Monoclinic La3Zn2Ga4 from first principles

This crystal was modelled from La3Zn2In4 (C2/m; itself a constructed crystal) by replacing In by Ga.

VASP relaxed the cell in PBEsol, with PBE PAW potentials (Zn, Ga_d, La), a 450 eV cutoff, Gaussian smearing of 0.1 eV. A copy was also relaxed with the machine-learned potential SevenNet-0.

Computing times, on virtual CPUs of a shared Intel Xeon server
Method | k-points | One run
PBEsol (VASP) | 7×7×4 | 3.3 min on 4 CPUs
SevenNet-0 | n/a | under 1 s on 1 CPU
One run is the wall time to compute the 9-atom cell from scratch, at fixed geometry with those k-points, plus any analysis of its bands, orbitals and charges, which differs between methods.

The density of states is a broadened average over interpolated bands, and can be 20% or more from the value at the Fermi level itself.

Monoclinic, C2/m (No. 12), with a = 10.919 Å, b = 4.467 Å, c = 8.634 Å, β = 106.3°
Zn 4i (0.6458, 0, 0.311)
Ga 4i (0.0840, 0, 0.414), 4i (0.7157, 0, 0.055)
La 2a (0, 0, 0), 4i (0.3500, 0, 0.322)

Property | PBEsol | SevenNet-0
Formation energy (eV/atom) | −0.586 | −0.612
Volume per atom (Å³) | 22.46 | 24.02
Bulk modulus (GPa) | n/a | 56
Density of states at E_F (states/eV per atom) | 0.65 | n/a

It has no band gap in PBEsol, and the states at the Fermi level are mainly La d and Ga p.

At 0 K, SevenNet-0 finds a vibration that is very soft or unstable.